Computed properties of AgLiMgO2 (C2/m)

This crystal was modelled from KLiMgO2 (C2/m; itself a constructed crystal) by replacing K by Ag.

Method
Our DFT code relaxed the cell in HSE06, with our DFT code's soft PAW datasets, plane waves to 420 eV, Gaussian smearing of 0.1 eV. That geometry also served for SCAN+rVV10 (VASP). A copy was also relaxed with r2SCAN (our DFT code).

Computing times, on virtual CPUs of a shared AMD EPYC server
Method | k-points | One run
HSE06 (our DFT code) | 10×10×10 | 93 s on 16 CPUs
r2SCAN (our DFT code) | 10×10×10 | 2.2 min on 1 CPU
SCAN+rVV10 (VASP) | 10×10×10 | not given
One run is the wall time to compute the 10-atom cell from scratch, at fixed geometry with those k-points, plus any analysis of its bands, orbitals and charges, which differs between methods.

The cell's proportions changed by 46% as it relaxed. A machine-learned potential finds that this structure, once disturbed, distorts and gains at least 101 meV per atom. SCAN+rVV10 is the meta-GGA SCAN with nonlocal correlation for dispersion forces. SCAN+rVV10 typically makes a semiconductor's gap 0.8 eV too narrow.

Structure
The crystal is monoclinic (C2/m). Its primitive cell in POSCAR format:
AgLiMgO2
1.0
0 -3.4026 0
-5.7612 1.7013 0.5664
-0.5867 1.7013 -5.5685
Li O Mg Ag
2 4 2 2
Direct
0.625 0.8623 0.3877
0.375 0.1377 0.6123
0.8512 0.2449 0.4575
0.1488 0.7551 0.5425
0.6098 0.3263 0.8934
0.3902 0.6737 0.1066
0.8886 0.5375 0.2396
0.1114 0.4625 0.7604
0.8375 0.8378 0.8373
0.1625 0.1622 0.1627

Properties
Band gap (eV): HSE06 gives 1.86, r2SCAN gives 0.96, SCAN+rVV10 gives 0.85
Formation energy (eV/atom): HSE06 gives −1.475, r2SCAN gives −1.609
Volume per atom (Å³): HSE06 gives 11.03, r2SCAN gives 10.98
Harmonic-mean electron mass (m_e): r2SCAN gives 0.370

In HSE06 the gap is indirect. The machine-learned potential MACE-MPA-0 has no result, as it relaxes the crystal to another structure.

Stability
At 0 K, PBEsol in our DFT code finds it unstable against strain.